Relaxed structures from a DFT study of Si on Ga's site at the Ga core of the 30° Shockley partial in GaAs (F-43m)

They can include metastable forms and reference structures, such as a clean host or a free molecule. Learned potentials proposed many of the starting structures, and made any amorphous part.

The defect in the perfect supercell (As288Ga287Si, charge +1), relaxed in r2SCAN:
576
Lattice="20.8284 -19.6372 0 20.8284 19.6372 0 0 0 16.0337" pbc="T T T"
As 20.831 -17.181 0
Ga 23.146 -16.363 0
As 16.201 -13.912 -0.001
As 23.146 -13.908 -0.001
Ga 18.516 -13.092 0
Ga 25.46 -13.091 0
As 11.572 -10.639 0
As 18.516 -10.638 -0.001
As 25.461 -10.635 -0.001
Ga 13.887 -9.82 0
Ga 20.83 -9.818 0
Ga 27.774 -9.819 0.002
As 13.887 -7.366 0
As 20.831 -7.363 0
Ga 9.258 -6.548 0
Ga 16.201 -6.547 0
Ga 23.144 -6.544 0
Ga 30.097 -6.526 0.023
As 9.258 -4.094 0
As 16.2 -4.092 0
As 23.141 -4.09 0
As 30.074 -4.082 0.002
As 37.037 -4.082 0.008
Ga 4.633 -3.273 0
Ga 11.572 -3.276 0
Ga 18.513 -3.272 0
Ga 25.451 -3.268 0.001
Ga 32.386 -3.289 0.023
As 4.63 -0.819 0
As 11.572 -0.821 0
As 18.513 -0.817 0
As 25.454 -0.815 0
As 39.346 -0.815 0.001
Ga 0.006 0.003 0
Ga 6.945 -0.002 0
Ga 13.886 -0.004 0
Ga 20.826 0.001 0
Ga 27.765 0.004 0.001
Ga 34.716 -0.002 0.002
As 6.943 2.453 0
As 13.885 2.452 0.001
As 20.827 2.456 0
As 27.77 2.456 0
As 34.715 2.451 -0.001
Ga 9.257 3.267 0
Ga 16.199 3.27 0.001
Ga 23.141 3.274 0
Ga 30.085 3.271 0
Ga 37.03 3.271 0
As 9.256 5.725 0.001
As 16.2 5.727 0.002
As 23.142 5.728 0
As 30.087 5.724 0
Ga 11.57 6.529 0.001
Ga 18.516 6.542 0
Ga 25.457 6.546 0
Ga 32.401 6.544 0
As 11.566 8.99 0.008
As 18.517 8.999 0.002
As 25.457 9 0
Ga 20.833 9.818 0
Ga 27.773 9.817 0
As 20.83 12.273 0.002
As 27.771 12.271 0
Ga 23.147 13.093 0.001
As 23.145 15.546 0.001
Ga 18.53 16.372 0.001
Ga 19.675 -16.362 2.004
As 19.674 -13.909 2.004
As 26.614 -13.911 2.004
Ga 15.044 -13.093 2.004
Ga 21.988 -13.09 2.004
As 15.045 -10.639 2.004
As 21.989 -10.636 2.003
As 28.925 -10.64 2.006
Ga 10.415 -9.821 2.004
Ga 17.359 -9.819 2.004
Ga 24.302 -9.817 2.003
As 10.415 -7.366 2.005
As 17.359 -7.365 2.004
As 24.309 -7.363 2
As 31.236 -7.37 2.015
Ga 12.73 -6.548 2.005
Ga 19.672 -6.545 2.004
Ga 26.623 -6.543 2.001
Ga 33.53 -6.526 2.01
As 5.787 -4.093 2.005
As 12.729 -4.093 2.004
As 19.67 -4.09 2.004
As 26.611 -4.089 2.004
As 33.561 -4.082 2.015
Ga 8.102 -3.275 2.004
Ga 15.043 -3.275 2.004
Ga 21.983 -3.271 2.004
Ga 28.918 -3.265 2.014
Ga 35.878 -3.262 2.013
As 1.159 -0.818 2.004
As 8.101 -0.82 2.004
As 15.043 -0.82 2.005
As 21.983 -0.816 2.005
As 28.926 -0.815 2.004
As 35.874 -0.813 2.006
Ga 3.474 0 2.004
Ga 10.415 -0.004 2.004
Ga 17.355 0 2.005
Ga 24.296 0.003 2.005
Ga 31.243 -0.009 2.001
Ga 38.191 0.005 2.006
As 31.246 2.446 2
As 3.472 2.454 2.004
As 10.414 2.453 2.004
As 17.356 2.456 2.005
As 24.298 2.457 2.005
As 38.188 2.457 2.004
Ga 5.787 3.27 2.004
Ga 12.728 3.268 2.005
Ga 19.67 3.273 2.005
Ga 26.612 3.275 2.004
Ga 33.558 3.271 2.003
As 12.728 5.725 2.006
As 19.67 5.728 2.005
As 26.613 5.728 2.005
As 33.558 5.725 2.003
Ga 8.098 6.54 2.006
Ga 21.985 6.546 2.005
Ga 28.929 6.544 2.004
Ga 15.037 6.553 1.998
As 15.035 9.019 1.996
As 21.985 9.001 2.005
As 28.929 8.998 2.004
Ga 10.407 9.81 2.013
Ga 17.356 9.82 2
Ga 24.301 9.818 2.005
As 17.338 12.275 1.996
As 24.299 12.273 2.005
Ga 19.663 13.095 1.998
Ga 26.615 13.09 2.005
As 19.673 15.548 2.006
Ga 21.991 16.366 2.004
As 20.831 -17.181 4.008
Ga 23.145 -16.364 4.008
As 16.202 -13.909 4.008
As 23.144 -13.91 4.008
Ga 18.517 -13.09 4.008
Ga 25.457 -13.093 4.009
As 11.573 -10.639 4.008
As 18.517 -10.636 4.008
As 25.456 -10.638 4.008
Ga 13.887 -9.82 4.008
Ga 20.831 -9.818 4.008
Ga 27.768 -9.82 4.011
As 13.888 -7.366 4.008
As 20.833 -7.363 4.007
As 27.769 -7.365 4.009
Ga 9.257 -6.548 4.009
Ga 16.202 -6.547 4.009
Ga 23.147 -6.544 4.006
Ga 30.076 -6.54 4.018
As 9.258 -4.094 4.008
As 16.2 -4.092 4.008
As 23.141 -4.09 4.008
As 30.083 -4.088 4.011
As 37.031 -4.087 4.011
Ga 4.631 -3.274 4.008
Ga 11.572 -3.276 4.008
Ga 18.513 -3.272 4.009
Ga 25.452 -3.27 4.009
Ga 32.392 -3.265 4.018
As 4.629 -0.82 4.008
As 11.572 -0.82 4.008
As 18.513 -0.816 4.01
As 25.455 -0.817 4.008
As 32.401 -0.815 4.009
As 39.346 -0.815 4.009
Ga 0.005 0.003 4.008
Ga 6.944 -0.003 4.008
Ga 13.885 -0.003 4.008
Ga 20.826 0.002 4.009
Ga 27.768 0.004 4.009
Ga 34.715 0.005 4.011
As 6.943 2.452 4.008
As 13.885 2.454 4.009
As 20.826 2.457 4.009
As 27.771 2.456 4.008
As 34.716 2.457 4.008
Ga 9.257 3.268 4.008
Ga 16.196 3.278 4.006
Ga 23.141 3.275 4.009
Ga 30.087 3.269 4.006
Ga 37.031 3.275 4.009
As 9.256 5.724 4.009
As 16.194 5.737 4.005
As 23.141 5.729 4.009
As 30.088 5.723 4.007
Ga 11.568 6.54 4.01
Ga 18.511 6.548 4.007
Ga 25.456 6.546 4.009
Ga 32.401 6.544 4.008
As 11.569 8.997 4.011
As 18.509 9.004 4.007
As 25.456 9 4.009
Ga 13.879 9.819 4.008
Ga 20.826 9.821 4.007
Ga 27.772 9.816 4.009
As 13.884 12.275 3.997
As 20.818 12.275 4.005
As 27.77 12.271 4.01
Ga 16.198 13.098 4.008
Ga 23.138 13.092 4.006
As 23.143 15.546 4.009
Ga 18.519 16.37 4.01
Ga 19.674 -16.362 6.013
As 19.673 -13.909 6.013
As 26.613 -13.912 6.013
Ga 15.045 -13.091 6.013
Ga 21.987 -13.091 6.013
As 15.045 -10.637 6.013
As 21.986 -10.637 6.013
As 28.926 -10.64 6.013
Ga 10.416 -9.821 6.013
Ga 17.36 -9.818 6.013
Ga 24.299 -9.819 6.013
As 10.415 -7.367 6.013
As 17.361 -7.364 6.013
As 24.299 -7.364 6.013
As 31.242 -7.366 6.013
Ga 12.73 -6.548 6.013
Ga 19.676 -6.545 6.013
Ga 26.609 -6.543 6.013
Ga 33.55 -6.54 6.013
As 5.786 -4.093 6.013
As 12.729 -4.093 6.013
As 19.671 -4.091 6.013
As 26.611 -4.089 6.013
As 33.559 -4.089 6.013
Ga 8.101 -3.276 6.013
Ga 15.043 -3.274 6.013
Ga 21.984 -3.271 6.013
Ga 28.921 -3.267 6.013
Ga 35.872 -3.265 6.013
As 1.159 -0.817 6.013
As 8.1 -0.821 6.013
As 15.042 -0.819 6.013
As 21.985 -0.817 6.013
As 28.927 -0.815 6.013
As 35.874 -0.814 6.013
Ga 3.474 0 6.013
Ga 10.414 -0.004 6.013
Ga 17.354 0.004 6.013
Ga 24.297 0.002 6.013
Ga 31.239 0.005 6.013
Ga 38.189 0.005 6.013
As 3.472 2.454 6.013
As 10.414 2.452 6.013
As 17.353 2.462 6.013
As 24.299 2.456 6.013
As 31.244 2.456 6.013
As 38.188 2.457 6.013
Ga 5.787 3.27 6.013
Ga 12.727 3.269 6.013
Ga 19.668 3.276 6.013
Ga 26.613 3.274 6.013
Ga 33.558 3.275 6.013
As 12.727 5.726 6.013
As 19.667 5.732 6.013
As 26.614 5.728 6.013
As 33.559 5.728 6.013
Ga 8.098 6.541 6.013
Ga 15.039 6.548 6.013
Ga 21.983 6.548 6.013
Ga 28.93 6.541 6.013
As 15.039 9.005 6.013
As 21.981 9.003 6.013
As 28.93 8.996 6.013
Ga 10.408 9.816 6.013
Ga 17.354 9.821 6.013
Ga 24.297 9.819 6.013
As 17.352 12.275 6.013
As 24.293 12.273 6.013
Ga 19.669 13.095 6.013
Ga 26.611 13.089 6.013
As 19.673 15.548 6.013
Ga 21.989 16.366 6.013
As 20.831 -17.181 8.017
Ga 23.145 -16.364 8.017
As 16.202 -13.909 8.017
As 23.144 -13.91 8.017
Ga 18.517 -13.09 8.017
Ga 25.457 -13.093 8.016
As 11.573 -10.639 8.017
As 18.517 -10.636 8.017
As 25.456 -10.638 8.017
Ga 13.887 -9.82 8.017
Ga 20.831 -9.818 8.018
Ga 27.768 -9.82 8.014
As 13.888 -7.366 8.017
As 20.833 -7.363 8.019
As 27.769 -7.365 8.016
Ga 9.257 -6.548 8.016
Ga 16.202 -6.547 8.017
Ga 23.147 -6.544 8.02
Ga 30.076 -6.54 8.007
As 9.258 -4.094 8.017
As 16.2 -4.092 8.017
As 23.141 -4.09 8.017
As 30.083 -4.088 8.015
As 37.031 -4.087 8.014
Ga 4.631 -3.274 8.017
Ga 11.572 -3.276 8.017
Ga 18.513 -3.272 8.016
Ga 25.452 -3.27 8.016
Ga 32.392 -3.265 8.007
As 4.629 -0.82 8.017
As 11.572 -0.82 8.017
As 18.513 -0.816 8.015
As 25.456 -0.817 8.017
As 32.401 -0.815 8.016
As 39.346 -0.815 8.016
Ga 0.005 0.003 8.017
Ga 6.944 -0.003 8.017
Ga 13.885 -0.003 8.017
Ga 20.826 0.002 8.016
Ga 27.768 0.004 8.016
Ga 34.715 0.005 8.015
As 6.943 2.452 8.017
As 13.885 2.454 8.016
As 20.826 2.457 8.016
As 27.771 2.456 8.017
As 34.716 2.457 8.017
Ga 9.257 3.268 8.017
Ga 16.196 3.278 8.019
Ga 23.141 3.275 8.016
Ga 30.087 3.269 8.02
Ga 37.031 3.275 8.017
As 9.256 5.724 8.016
As 16.194 5.737 8.02
As 23.141 5.729 8.016
As 30.088 5.723 8.018
Ga 11.568 6.54 8.015
Ga 18.511 6.548 8.018
Ga 25.456 6.546 8.016
Ga 32.401 6.544 8.017
As 11.569 8.997 8.014
As 18.509 9.004 8.018
As 25.456 9 8.016
Ga 13.879 9.819 8.017
Ga 20.826 9.821 8.018
Ga 27.772 9.816 8.016
As 13.884 12.275 8.028
As 20.818 12.275 8.021
As 27.77 12.271 8.015
Ga 16.197 13.098 8.017
Ga 23.138 13.092 8.019
As 23.143 15.546 8.017
Ga 18.519 16.37 8.015
Ga 19.675 -16.362 10.021
As 19.674 -13.909 10.021
As 26.614 -13.911 10.021
Ga 15.044 -13.093 10.021
Ga 21.988 -13.09 10.021
As 15.045 -10.639 10.021
As 21.989 -10.636 10.022
As 28.925 -10.64 10.019
Ga 10.415 -9.821 10.021
Ga 17.359 -9.819 10.021
Ga 24.302 -9.817 10.022
As 10.415 -7.366 10.021
As 17.359 -7.365 10.021
As 24.309 -7.363 10.025
As 31.236 -7.37 10.011
Ga 12.73 -6.548 10.021
Ga 19.672 -6.545 10.021
Ga 26.623 -6.543 10.024
Ga 33.53 -6.526 10.015
As 5.787 -4.093 10.021
As 12.729 -4.093 10.021
As 19.67 -4.09 10.021
As 26.611 -4.089 10.021
As 33.561 -4.082 10.011
Ga 8.102 -3.275 10.021
Ga 15.043 -3.275 10.021
Ga 21.983 -3.271 10.021
Ga 28.918 -3.265 10.011
Ga 35.877 -3.263 10.012
As 1.159 -0.818 10.021
As 8.101 -0.82 10.021
As 15.043 -0.82 10.021
As 21.983 -0.816 10.021
As 28.926 -0.815 10.021
As 35.874 -0.813 10.019
Ga 3.474 0 10.021
Ga 10.415 -0.004 10.021
Ga 17.355 0 10.02
Ga 24.296 0.003 10.02
Ga 31.243 -0.009 10.024
Ga 38.191 0.005 10.019
As 31.246 2.446 10.025
As 3.472 2.454 10.021
As 10.414 2.453 10.021
As 17.356 2.456 10.02
As 24.298 2.457 10.021
As 38.188 2.457 10.021
Ga 5.787 3.27 10.021
Ga 12.728 3.268 10.021
Ga 19.67 3.273 10.02
Ga 26.612 3.275 10.021
Ga 33.558 3.271 10.022
As 12.728 5.725 10.019
As 19.67 5.728 10.02
As 26.613 5.728 10.021
As 33.558 5.725 10.022
Ga 8.098 6.54 10.019
Ga 21.985 6.546 10.021
Ga 28.929 6.544 10.021
Ga 15.037 6.553 10.027
As 15.035 9.018 10.03
As 21.985 9.001 10.02
As 28.929 8.998 10.021
Ga 10.407 9.81 10.012
Ga 17.356 9.82 10.025
Ga 24.301 9.818 10.021
As 17.338 12.275 10.03
As 24.299 12.273 10.02
Ga 19.663 13.095 10.028
Ga 26.616 13.09 10.02
As 19.673 15.548 10.019
Ga 21.991 16.366 10.021
As 20.831 -17.181 12.025
Ga 23.146 -16.363 12.026
As 16.201 -13.912 12.026
As 23.146 -13.908 12.026
Ga 18.516 -13.092 12.025
Ga 25.46 -13.091 12.025
As 11.572 -10.639 12.025
As 18.516 -10.638 12.025
As 25.461 -10.635 12.026
Ga 13.887 -9.82 12.025
Ga 20.83 -9.818 12.025
Ga 27.774 -9.819 12.023
As 13.887 -7.366 12.025
As 20.831 -7.363 12.026
As 27.789 -7.363 12.035
Ga 9.258 -6.548 12.025
Ga 16.201 -6.547 12.025
Ga 23.144 -6.544 12.025
Ga 30.097 -6.526 12.003
As 9.258 -4.094 12.025
As 16.2 -4.092 12.025
As 23.141 -4.09 12.025
As 30.074 -4.082 12.023
As 37.037 -4.082 12.017
Ga 4.633 -3.273 12.025
Ga 11.572 -3.276 12.025
Ga 18.513 -3.272 12.025
Ga 25.451 -3.268 12.024
Ga 32.386 -3.289 12.003
As 4.63 -0.819 12.025
As 11.572 -0.821 12.025
As 18.513 -0.817 12.025
As 25.454 -0.816 12.025
As 32.406 -0.835 12.035
As 39.346 -0.815 12.024
Ga 0.006 0.003 12.026
Ga 6.945 -0.002 12.025
Ga 13.886 -0.004 12.025
Ga 20.826 0.001 12.025
Ga 27.765 0.004 12.024
Ga 34.716 -0.002 12.023
As 6.943 2.453 12.025
As 13.886 2.452 12.025
As 20.827 2.456 12.025
As 27.77 2.456 12.025
As 34.715 2.451 12.026
Ga 9.257 3.267 12.025
Ga 16.199 3.269 12.024
Ga 23.141 3.274 12.025
Ga 30.085 3.271 12.025
Ga 37.03 3.271 12.025
As 9.256 5.725 12.024
As 16.2 5.727 12.024
As 23.142 5.728 12.025
As 30.087 5.724 12.025
Ga 11.57 6.529 12.024
Ga 18.516 6.542 12.025
Ga 25.457 6.546 12.025
Ga 32.401 6.544 12.025
As 11.566 8.99 12.017
As 18.517 8.999 12.024
As 25.457 9 12.025
Ga 13.872 9.8 12.047
Ga 20.833 9.818 12.025
Ga 27.773 9.817 12.025
As 20.83 12.273 12.024
As 27.771 12.271 12.025
Ga 16.214 13.111 12.047
Ga 23.147 13.093 12.024
As 23.145 15.546 12.025
Ga 18.53 16.372 12.024
As 13.858 12.293 12.071
Ga 19.671 -16.368 14.029
As 19.672 -13.913 14.029
As 26.621 -13.903 14.029
Ga 15.044 -13.093 14.029
Ga 21.986 -13.092 14.029
As 15.044 -10.639 14.029
As 21.988 -10.637 14.029
As 28.941 -10.621 14.029
Ga 10.415 -9.821 14.029
Ga 17.358 -9.819 14.029
Ga 24.301 -9.818 14.029
As 10.415 -7.366 14.03
As 17.359 -7.365 14.029
As 24.304 -7.363 14.03
As 31.299 -7.344 14.03
Ga 12.729 -6.548 14.029
Ga 19.672 -6.545 14.029
Ga 26.615 -6.541 14.029
Si 33.557 -6.545 14.029
As 5.787 -4.093 14.029
As 12.729 -4.093 14.029
As 19.67 -4.09 14.029
As 26.609 -4.088 14.029
As 33.557 -4.149 14.029
Ga 8.102 -3.276 14.029
Ga 15.043 -3.275 14.029
Ga 21.983 -3.271 14.029
Ga 28.915 -3.263 14.029
Ga 35.898 -3.288 14.03
As 1.161 -0.815 14.03
As 8.101 -0.821 14.029
As 15.043 -0.82 14.029
As 21.983 -0.817 14.029
As 28.924 -0.814 14.029
As 35.861 -0.834 14.029
Ga 3.477 0.003 14.029
Ga 10.415 -0.005 14.029
Ga 17.356 -0.001 14.029
Ga 24.296 0.003 14.029
Ga 31.239 -0.002 14.029
Ga 38.184 -0.009 14.029
As 38.183 2.447 14.029
As 3.476 2.458 14.03
As 10.414 2.451 14.029
As 17.356 2.455 14.029
As 24.298 2.457 14.029
As 31.244 2.45 14.029
Ga 5.791 3.276 14.029
Ga 12.728 3.264 14.029
Ga 19.67 3.272 14.029
Ga 26.612 3.274 14.029
Ga 33.557 3.272 14.029
As 12.728 5.722 14.029
As 19.672 5.727 14.029
As 26.614 5.728 14.029
As 33.558 5.725 14.029
Ga 15.043 6.53 14.029
Ga 21.986 6.545 14.029
Ga 28.929 6.544 14.029
Ga 8.109 6.551 14.029
As 15.052 8.991 14.029
As 21.987 9 14.03
As 28.929 8.998 14.029
Ga 10.439 9.799 14.029
Ga 17.368 9.812 14.029
Ga 24.302 9.819 14.029
As 17.369 12.269 14.03
As 24.3 12.273 14.03
Ga 19.687 13.096 14.03
Ga 26.616 13.09 14.029
As 19.677 15.549 14.029
Ga 21.994 16.368 14.029
As 27.789 -7.363 16.023
As 32.406 -0.834 16.023
Ga 13.872 9.8 16.012
As 13.857 12.294 15.987
Ga 16.214 13.111 16.012
